Relaxed structures from a DFT study of V on Si's site at the Lomer edge dislocation in Si (Fd-3m)

They can include metastable forms and reference structures, such as a clean host or a free molecule. Learned potentials proposed many of the starting structures, and made any amorphous part.

The defect in the dipole's cell (Si559V, net moment 1 μB), relaxed in r2SCAN:
560
Lattice="19.118 -19.3038 -1.9265 19.1181 19.3038 1.9234 0 0 15.3992" pbc="T T T"
Si 19.204 -17.245 0
Si 21.221 -15.864 0
Si 17.396 -15.836 0.002
Si 15.897 -11.678 0.006
Si 19.632 -11.736 0.001
Si 23.473 -11.727 -0.002
Si 12.123 -11.569 0.028
Si 25.452 -10.36 -0.004
Si 10.199 -10.297 0.009
Si 14.044 -10.304 0.01
Si 17.786 -10.317 0.004
Si 21.555 -10.339 -0.002
Si 8.279 -6.484 0.003
Si 12.114 -6.487 0.001
Si 15.818 -6.328 0.005
Si 19.531 -6.194 0
Si 23.402 -6.151 -0.008
Si 27.356 -6.018 -0.009
Si 31.277 -6.019 -0.009
Si 10.197 -5.247 0.004
Si 6.498 -5.031 0.002
Si 13.895 -5.035 0.003
Si 17.57 -4.828 0.001
Si 21.394 -4.802 -0.004
Si 25.296 -4.718 -0.015
Si 33.338 -4.723 -0.009
Si 29.316 -4.549 -0.012
Si 9.006 -1.251 0.005
Si 11.388 -1.253 0.005
Si 5.415 -0.769 0.003
Si 14.976 -0.773 0.002
Si 1.545 -0.709 0.002
Si 18.846 -0.716 0
Si 22.721 -0.664 -0.006
Si 35.909 -0.662 -0.001
Si 26.678 -0.479 -0.045
Si 31.949 -0.478 -0.038
Si 29.33 4.038 1.819
Si 18.855 -18.59 1.924
Si 17.583 -14.481 1.928
Si 21.399 -14.492 1.925
Si 19.535 -13.103 1.926
Si 23.4 -13.13 1.923
Si 15.83 -12.987 1.932
Si 10.196 -9.019 1.934
Si 14.042 -9.027 1.944
Si 17.783 -8.984 1.931
Si 21.555 -8.947 1.923
Si 25.453 -8.922 1.92
Si 29.315 -8.914 1.919
Si 8.266 -7.754 1.933
Si 12.126 -7.754 1.933
Si 15.884 -7.636 1.937
Si 19.626 -7.56 1.926
Si 23.474 -7.555 1.919
Si 27.379 -7.467 1.917
Si 10.197 -4.005 1.932
Si 6.589 -3.734 1.93
Si 13.803 -3.738 1.932
Si 17.38 -3.478 1.932
Si 21.215 -3.433 1.922
Si 25.174 -3.309 1.902
Si 33.456 -3.311 1.906
Si 29.319 -3.079 1.908
Si 8.509 -2.487 1.929
Si 11.884 -2.488 1.931
Si 4.994 -2.106 1.928
Si 15.397 -2.11 1.928
Si 19.189 -2.063 1.926
Si 23.054 -2.013 1.918
Si 35.574 -2.011 1.922
Si 27.072 -1.848 1.893
Si 31.562 -1.845 1.896
Si 7.942 1.895 1.926
Si 12.45 1.893 1.925
Si 3.943 2.023 1.926
Si 16.45 2.02 1.924
Si 20.307 2.055 1.921
Si 24.107 2.11 1.916
Si 34.525 2.112 1.924
Si 27.639 2.53 1.912
Si 31.007 2.514 1.903
Si 10.195 3.113 1.925
Si 6.048 3.345 1.925
Si 14.343 3.343 1.924
Si 18.289 3.438 1.922
Si 22.116 3.463 1.921
Si 25.698 3.738 1.909
Si 32.937 3.743 1.921
Si 8.26 7.491 1.923
Si 12.132 7.49 1.922
Si 16.037 7.575 1.922
Si 19.879 7.567 1.922
Si 23.618 7.624 1.918
Si 27.392 7.736 1.918
Si 10.196 8.937 1.921
Si 14.058 8.943 1.922
Si 17.955 8.962 1.922
Si 21.727 8.984 1.92
Si 25.469 9 1.917
Si 23.692 12.98 1.918
Si 16.112 13.148 1.921
Si 19.978 13.113 1.925
Si 18.116 14.504 1.924
Si 21.939 14.479 1.921
Si 19.201 -17.246 3.85
Si 21.219 -15.864 3.849
Si 23.471 -11.726 3.848
Si 25.451 -10.359 3.845
Si 21.553 -10.339 3.848
Si 23.404 -6.147 3.841
Si 27.355 -6.015 3.84
Si 31.275 -6.015 3.841
Si 21.392 -4.803 3.846
Si 25.299 -4.711 3.835
Si 33.331 -4.711 3.838
Si 29.315 -4.546 3.837
Si 1.546 -0.71 3.85
Si 18.845 -0.713 3.848
Si 22.723 -0.659 3.842
Si 35.906 -0.657 3.846
Si 26.669 -0.519 3.83
Si 31.964 -0.52 3.836
Si 16.781 0.665 3.849
Si 20.654 0.71 3.845
Si 24.53 0.777 3.84
Si 34.102 0.78 3.847
Si 28.134 1.263 3.814
Si 30.512 1.272 3.825
Si 10.195 4.576 3.849
Si 6.173 4.745 3.85
Si 14.218 4.743 3.849
Si 18.11 4.81 3.847
Si 21.927 4.821 3.845
Si 25.607 5.033 3.84
Si 29.317 5.233 3.804
Si 8.234 6.042 3.848
Si 12.156 6.041 3.848
Si 16.108 6.171 3.847
Si 19.974 6.198 3.846
Si 23.679 6.315 3.844
Si 27.4 6.47 3.845
Si 21.728 10.32 3.846
Si 25.463 10.284 3.846
Si 14.058 10.381 3.846
Si 17.955 10.355 3.847
Si 16.037 11.746 3.847
Si 19.882 11.743 3.847
Si 23.621 11.674 3.848
Si 12.132 11.836 3.844
Si 22.126 15.835 3.849
Si 18.294 15.874 3.849
Si 20.318 17.247 3.849
Si 17.392 -15.838 3.851
Si 15.892 -11.681 3.86
Si 19.629 -11.736 3.852
Si 12.113 -11.582 3.9
Si 14.034 -10.313 3.875
Si 17.781 -10.32 3.856
Si 8.279 -6.49 3.865
Si 12.113 -6.494 3.867
Si 15.808 -6.345 3.877
Si 19.528 -6.195 3.851
Si 10.197 -5.251 3.859
Si 6.499 -5.035 3.858
Si 13.892 -5.039 3.861
Si 17.562 -4.839 3.862
Si 11.387 -1.251 3.853
Si 9.005 -1.25 3.853
Si 5.415 -0.769 3.851
Si 14.975 -0.771 3.851
Si 7.55 0.542 3.851
Si 12.841 0.541 3.851
Si 3.609 0.668 3.851
Si 33.021 5.032 3.855
Si 31.23 6.471 3.88
Si 27.625 2.503 5.726
Si 18.852 -18.589 5.775
Si 17.575 -14.483 5.778
Si 21.395 -14.493 5.775
Si 19.529 -13.105 5.776
Si 23.397 -13.131 5.773
Si 15.819 -12.995 5.782
Si 10.195 -9.056 5.807
Si 14.005 -9.088 5.839
Si 17.777 -8.987 5.782
Si 21.551 -8.947 5.773
Si 25.451 -8.922 5.769
Si 29.313 -8.913 5.768
Si 8.274 -7.77 5.792
Si 12.117 -7.776 5.794
Si 15.854 -7.674 5.807
Si 19.621 -7.561 5.776
Si 23.472 -7.554 5.768
Si 27.377 -7.467 5.767
Si 10.195 -3.999 5.78
Si 6.586 -3.727 5.779
Si 13.804 -3.731 5.781
Si 17.386 -3.466 5.777
Si 21.216 -3.432 5.77
Si 25.171 -3.318 5.766
Si 33.459 -3.318 5.771
Si 29.319 -3.086 5.766
Si 8.508 -2.482 5.778
Si 11.884 -2.484 5.779
Si 4.991 -2.102 5.777
Si 15.399 -2.104 5.777
Si 19.194 -2.056 5.773
Si 23.056 -2.014 5.766
Si 35.572 -2.01 5.771
Si 27.068 -1.865 5.762
Si 31.566 -1.859 5.771
Si 7.941 1.895 5.775
Si 12.449 1.894 5.775
Si 3.941 2.023 5.776
Si 16.448 2.02 5.773
Si 20.305 2.054 5.77
Si 24.104 2.107 5.766
Si 34.521 2.11 5.775
Si 30.999 2.501 5.756
Si 10.195 3.113 5.774
Si 6.047 3.345 5.775
Si 14.342 3.343 5.774
Si 18.288 3.438 5.772
Si 22.114 3.461 5.768
Si 25.697 3.732 5.765
Si 32.927 3.736 5.781
Si 29.31 4.014 5.767
Si 8.259 7.492 5.773
Si 12.131 7.491 5.772
Si 16.036 7.575 5.772
Si 19.879 7.567 5.771
Si 23.616 7.624 5.77
Si 27.388 7.738 5.775
Si 10.195 8.937 5.771
Si 14.057 8.944 5.771
Si 17.954 8.962 5.772
Si 21.725 8.985 5.772
Si 25.466 9.001 5.774
Si 29.315 9.004 5.783
Si 23.691 12.98 5.78
Si 19.977 13.113 5.77
Si 16.106 13.156 5.768
Si 18.115 14.505 5.771
Si 21.938 14.479 5.777
Si 28.141 1.27 7.641
Si 19.195 -17.244 7.7
Si 21.215 -15.864 7.699
Si 17.381 -15.84 7.702
Si 15.879 -11.684 7.709
Si 19.62 -11.739 7.702
Si 23.467 -11.727 7.697
Si 25.448 -10.36 7.695
Si 17.77 -10.321 7.704
Si 21.547 -10.341 7.697
Si 8.277 -6.482 7.708
Si 12.112 -6.487 7.709
Si 15.819 -6.325 7.707
Si 19.531 -6.193 7.699
Si 23.402 -6.152 7.695
Si 27.355 -6.019 7.692
Si 31.276 -6.019 7.693
Si 10.196 -5.245 7.705
Si 6.496 -5.029 7.704
Si 13.894 -5.035 7.705
Si 17.571 -4.826 7.7
Si 21.394 -4.801 7.696
Si 25.295 -4.72 7.691
Si 33.337 -4.723 7.693
Si 29.315 -4.551 7.691
Si 9.005 -1.247 7.702
Si 11.387 -1.249 7.704
Si 5.414 -0.767 7.702
Si 14.976 -0.769 7.701
Si 1.543 -0.707 7.701
Si 18.847 -0.711 7.699
Si 22.721 -0.665 7.692
Si 35.905 -0.659 7.696
Si 26.669 -0.515 7.696
Si 31.954 -0.502 7.701
Si 7.549 0.544 7.701
Si 12.842 0.543 7.7
Si 3.607 0.669 7.701
Si 16.783 0.666 7.699
Si 20.657 0.712 7.695
Si 24.53 0.765 7.683
Si 34.1 0.777 7.698
Si 30.518 1.314 7.713
Si 10.195 4.577 7.699
Si 6.171 4.745 7.699
Si 14.218 4.742 7.699
Si 18.112 4.809 7.697
Si 21.928 4.818 7.693
Si 25.628 5.035 7.694
Si 33.004 5.029 7.713
Si 8.233 6.042 7.698
Si 12.156 6.041 7.697
Si 16.109 6.171 7.697
Si 19.975 6.198 7.696
Si 23.684 6.303 7.69
Si 27.416 6.473 7.703
Si 21.722 10.33 7.69
Si 25.476 10.263 7.715
Si 14.057 10.381 7.695
Si 17.954 10.356 7.695
Si 16.035 11.748 7.694
Si 19.878 11.75 7.694
Si 23.631 11.662 7.707
Si 12.131 11.837 7.693
Si 22.122 15.842 7.699
Si 18.293 15.874 7.697
Si 20.314 17.252 7.699
Si 13.952 -10.415 7.768
Si 29.284 5.165 7.77
Si 31.187 6.439 7.752
Si 12.025 -11.753 7.865
Si 27.78 2.567 9.544
Si 18.855 -18.59 9.625
Si 17.565 -14.487 9.628
Si 21.392 -14.493 9.624
Si 19.523 -13.108 9.626
Si 23.395 -13.131 9.622
Si 15.817 -12.985 9.631
Si 10.192 -9.039 9.636
Si 14.036 -9.042 9.629
Si 17.782 -8.985 9.627
Si 21.553 -8.949 9.622
Si 25.452 -8.923 9.62
Si 29.314 -8.915 9.619
Si 8.271 -7.758 9.631
Si 12.12 -7.766 9.631
Si 15.879 -7.644 9.626
Si 19.625 -7.561 9.623
Si 23.472 -7.558 9.619
Si 27.378 -7.469 9.617
Si 10.195 -3.998 9.629
Si 6.587 -3.726 9.628
Si 13.804 -3.73 9.629
Si 17.385 -3.468 9.625
Si 21.216 -3.432 9.621
Si 25.171 -3.318 9.618
Si 33.463 -3.323 9.618
Si 29.321 -3.088 9.616
Si 8.508 -2.481 9.628
Si 11.884 -2.483 9.629
Si 4.991 -2.101 9.627
Si 15.399 -2.104 9.626
Si 19.194 -2.057 9.623
Si 23.056 -2.014 9.618
Si 35.574 -2.012 9.621
Si 27.07 -1.864 9.618
Si 31.57 -1.867 9.617
Si 7.941 1.896 9.625
Si 12.452 1.894 9.625
Si 3.939 2.024 9.626
Si 16.456 2.021 9.624
Si 20.324 2.058 9.622
Si 24.133 2.089 9.611
Si 34.509 2.106 9.623
Si 30.92 2.6 9.64
Si 10.196 3.114 9.624
Si 6.046 3.345 9.624
Si 14.347 3.344 9.624
Si 18.299 3.438 9.622
Si 22.142 3.462 9.614
Si 25.711 3.729 9.62
Si 32.916 3.73 9.639
Si 8.258 7.492 9.622
Si 12.131 7.491 9.622
Si 16.036 7.575 9.621
Si 19.877 7.566 9.62
Si 23.606 7.651 9.588
Si 10.194 8.937 9.62
Si 14.057 8.944 9.62
Si 17.953 8.963 9.621
Si 21.712 9.001 9.614
Si 25.489 8.974 9.647
Si 23.686 12.989 9.623
Si 16.11 13.149 9.62
Si 19.977 13.113 9.622
Si 18.115 14.504 9.622
Si 21.934 14.485 9.623
Si 27.393 7.659 9.686
Si 29.309 8.951 9.658
Si 29.358 4.284 9.93
Si 21.218 -15.865 11.549
Si 19.63 -11.738 11.549
Si 23.472 -11.727 11.547
Si 12.125 -11.632 11.529
Si 25.452 -10.36 11.545
Si 14.029 -10.33 11.544
Si 21.554 -10.341 11.547
Si 19.53 -6.194 11.548
Si 23.401 -6.153 11.544
Si 27.355 -6.02 11.542
Si 31.277 -6.02 11.542
Si 17.57 -4.828 11.549
Si 21.393 -4.803 11.546
Si 25.294 -4.721 11.54
Si 33.337 -4.723 11.542
Si 29.316 -4.553 11.54
Si 18.849 -0.711 11.548
Si 22.726 -0.661 11.542
Si 35.911 -0.66 11.546
Si 26.674 -0.487 11.531
Si 31.973 -0.515 11.54
Si 16.785 0.666 11.548
Si 20.66 0.711 11.546
Si 24.536 0.772 11.541
Si 34.106 0.773 11.547
Si 28.187 1.272 11.512
Si 30.552 1.297 11.539
Si 10.195 4.576 11.549
Si 6.17 4.744 11.549
Si 14.22 4.742 11.549
Si 18.112 4.807 11.547
Si 21.93 4.808 11.545
Si 25.455 5.064 11.537
Si 8.233 6.042 11.547
Si 12.157 6.041 11.547
Si 16.11 6.172 11.547
Si 19.976 6.198 11.545
Si 23.6 6.402 11.544
Si 21.725 10.326 11.546
Si 25.462 10.287 11.547
Si 14.058 10.38 11.546
Si 17.955 10.354 11.546
Si 16.037 11.745 11.545
Si 19.879 11.747 11.547
Si 23.619 11.678 11.548
Si 12.132 11.834 11.544
Si 22.122 15.842 11.549
Si 18.295 15.874 11.547
Si 20.314 17.252 11.549
Si 19.2 -17.246 11.55
Si 17.387 -15.841 11.553
Si 15.899 -11.678 11.555
Si 17.786 -10.317 11.553
Si 8.277 -6.481 11.554
Si 12.113 -6.486 11.553
Si 15.818 -6.328 11.551
Si 10.196 -5.245 11.553
Si 6.496 -5.028 11.552
Si 13.895 -5.034 11.553
Si 9.006 -1.247 11.553
Si 11.388 -1.249 11.553
Si 5.415 -0.767 11.551
Si 14.977 -0.769 11.55
Si 1.546 -0.708 11.55
Si 7.55 0.544 11.551
Si 12.843 0.542 11.55
Si 3.609 0.669 11.551
V 27.54 3.898 11.559
Si 33.01 5.033 11.564
Si 27.559 6.268 11.553
Si 30.987 6.135 11.712
Si 29.471 4.481 12.92
Si 30.918 2.669 13.392
Si 27.411 7.668 13.419
Si 25.502 8.978 13.447
Si 18.855 -18.59 13.475
Si 17.582 -14.482 13.476
Si 21.399 -14.492 13.474
Si 19.535 -13.104 13.475
Si 23.4 -13.131 13.472
Si 15.831 -12.987 13.48
Si 10.196 -9.04 13.467
Si 14.036 -9.039 13.471
Si 17.783 -8.984 13.477
Si 21.554 -8.949 13.471
Si 25.452 -8.924 13.469
Si 29.315 -8.916 13.469
Si 8.274 -7.761 13.476
Si 12.121 -7.765 13.475
Si 15.879 -7.643 13.476
Si 19.626 -7.56 13.474
Si 23.472 -7.558 13.468
Si 27.379 -7.47 13.467
Si 10.196 -3.999 13.478
Si 6.587 -3.727 13.478
Si 13.805 -3.731 13.477
Si 17.385 -3.469 13.474
Si 21.216 -3.432 13.47
Si 25.174 -3.313 13.46
Si 33.464 -3.323 13.467
Si 29.322 -3.085 13.461
Si 8.509 -2.482 13.477
Si 11.885 -2.484 13.478
Si 4.992 -2.101 13.476
Si 15.4 -2.104 13.475
Si 19.194 -2.058 13.472
Si 23.056 -2.013 13.467
Si 35.575 -2.012 13.471
Si 27.072 -1.855 13.45
Si 31.573 -1.866 13.46
Si 7.942 1.895 13.476
Si 12.451 1.893 13.476
Si 3.941 2.022 13.476
Si 16.453 2.019 13.474
Si 20.317 2.056 13.47
Si 24.122 2.092 13.469
Si 34.524 2.093 13.479
Si 27.789 2.6 13.468
Si 10.196 3.113 13.474
Si 6.047 3.345 13.475
Si 14.346 3.343 13.474
Si 18.295 3.437 13.472
Si 22.133 3.461 13.477
Si 25.695 3.731 13.454
Si 32.948 3.728 13.475
Si 8.26 7.491 13.472
Si 12.133 7.49 13.472
Si 16.039 7.575 13.472
Si 19.883 7.566 13.472
Si 23.616 7.653 13.5
Si 10.196 8.936 13.471
Si 14.059 8.943 13.471
Si 17.957 8.962 13.471
Si 21.718 9 13.477
Si 29.328 8.969 13.471
Si 23.686 12.989 13.474
Si 16.111 13.148 13.471
Si 19.978 13.113 13.473
Si 18.115 14.504 13.472
Si 21.934 14.485 13.474
Si 29.324 5.194 15.199
Si 30.532 1.365 15.321
Si 7.551 0.542 15.401
Si 12.842 0.54 15.401
Si 3.61 0.667 15.401
Si 16.782 0.664 15.399
Si 20.655 0.709 15.396
Si 24.527 0.773 15.395
Si 34.106 0.775 15.4
Si 28.16 1.319 15.384
Si 10.196 4.576 15.398
Si 6.174 4.745 15.399
Si 14.22 4.742 15.398
Si 18.114 4.809 15.396
Si 21.933 4.82 15.396
Si 25.638 5.039 15.381
Si 33.016 5.041 15.396
Si 8.235 6.042 15.398
Si 12.158 6.041 15.397
Si 16.111 6.171 15.397
Si 19.978 6.198 15.397
Si 23.692 6.304 15.396
Si 27.434 6.469 15.389
Si 31.216 6.473 15.42
Si 21.724 10.33 15.402
Si 25.479 10.267 15.38
Si 14.059 10.379 15.396
Si 17.957 10.354 15.397
Si 16.038 11.744 15.395
Si 19.879 11.749 15.399
Si 23.632 11.663 15.389
Si 12.133 11.834 15.394
Si 22.122 15.842 15.399
Si 18.295 15.873 15.398
Si 20.315 17.252 15.399
